Relaxed point defects in Ni2Ge (Pnma)

Each is one defect in a periodic cell, named by the atoms that it adds and removes. Nearby atoms may have rearranged, and its site needn't be the most stable one. Unless it was free, the lattice is the bulk crystal's, which may come from another functional.

One interstitial C atom (CGe8Ni16), relaxed in r2SCAN with the lattice free:
25
Lattice="5.0774 3.7938 0.1092 0.0001 7.5878 0.0002 0.1559 -18.9697 7.4351" pbc="T T T"
Ni 4.129 8.505 0.462
Ni 4.176 4.711 0.554
Ge 1.456 0.917 0.849
Ge 1.694 4.711 1.145
Ni 2.838 -0.903 1.677
Ni 2.838 2.737 1.677
Ni 0.292 -4.722 2.155
Ni 0.292 -1.032 2.156
Ge 4.126 -2.877 2.944
Ge 4.02 0.917 2.967
Ni 1.64 -6.671 3.209
Ni 1.788 -2.877 3.423
Ni 3.512 -4.748 4.253
Ni 3.512 -1.007 4.253
Ge 1.091 -8.578 4.493
Ge 1.091 -4.764 4.493
Ni 4.888 -6.671 5.37
Ni 4.905 -2.877 5.404
Ni 2.336 -6.671 5.645
Ni 2.384 -10.465 5.958
Ge 3.581 -12.435 6.667
Ge 3.581 -8.495 6.668
Ni 0.896 -16.171 6.921
C 0.895 -14.259 6.893
Ni 0.896 -12.347 6.921
